Relaxed crystal structures

NiOsO4 (Cmmm), relaxed in r2SCAN:
{"group": "Cmmm", "cell": {"a": 6.23, "b": 6.378, "c": 3.074}, "sites": [["Ni", "2a", 0, 0, 0], ["Os", "2c", 0.5, 0, 0.5], ["O", "4h", 0.2053, 0, 0.5], ["O", "4i", 0, 0.3086, 0]]}

NbMoO4 (Cmmm), relaxed in HSE06:
{"group": "Cmmm", "cell": {"a": 6.722, "b": 6.778, "c": 3.082}, "sites": [["Nb", "2a", 0, 0, 0], ["Mo", "2c", 0.5, 0, 0.5], ["O", "4g", 0.2903, 0, 0], ["O", "4j", 0, 0.1883, 0.5]]}

NiOsO4 (Cmmm), relaxed in r2SCAN+U:
{"group": "Cmmm", "cell": {"a": 6.304, "b": 6.414, "c": 3.111}, "sites": [["Ni", "2a", 0, 0, 0], ["Os", "2c", 0.5, 0, 0.5], ["O", "4h", 0.2142, 0, 0.5], ["O", "4i", 0, 0.3084, 0]]}

MgOsO4 (Cmmm), relaxed in r2SCAN:
{"group": "Cmmm", "cell": {"a": 6.386, "b": 6.496, "c": 3.132}, "sites": [["Mg", "2a", 0, 0, 0], ["Os", "2c", 0.5, 0, 0.5], ["O", "4h", 0.2194, 0, 0.5], ["O", "4i", 0, 0.3112, 0]]}

SnIrO4 (Cmmm), relaxed in r2SCAN:
{"group": "Cmmm", "cell": {"a": 6.565, "b": 6.562, "c": 3.196}, "sites": [["Sn", "2a", 0, 0, 0], ["Ir", "2c", 0.5, 0, 0.5], ["O", "4g", 0.3161, 0, 0], ["O", "4j", 0, 0.1966, 0.5]]}

NaNpO4 (Cmmm), relaxed in r2SCAN:
{"group": "Cmmm", "cell": {"a": 6.868, "b": 7.188, "c": 3.461}, "sites": [["Na", "2a", 0, 0, 0], ["Np", "2c", 0.5, 0, 0.5], ["O", "4h", 0.2353, 0, 0.5], ["O", "4i", 0, 0.3272, 0]]}

CdPuO4 (Cmmm), relaxed in r2SCAN:
{"group": "Cmmm", "cell": {"a": 6.846, "b": 6.991, "c": 3.499}, "sites": [["Cd", "2a", 0, 0, 0], ["Pu", "2c", 0.5, 0, 0.5], ["O", "4h", 0.2228, 0, 0.5], ["O", "4i", 0, 0.3158, 0]]}

TaMoO4 (Cmmm), relaxed in r2SCAN:
{"group": "Cmmm", "cell": {"a": 6.772, "b": 6.809, "c": 3.082}, "sites": [["Ta", "2a", 0, 0, 0], ["Mo", "2c", 0.5, 0, 0.5], ["O", "4g", 0.2898, 0, 0], ["O", "4j", 0, 0.1888, 0.5]]}
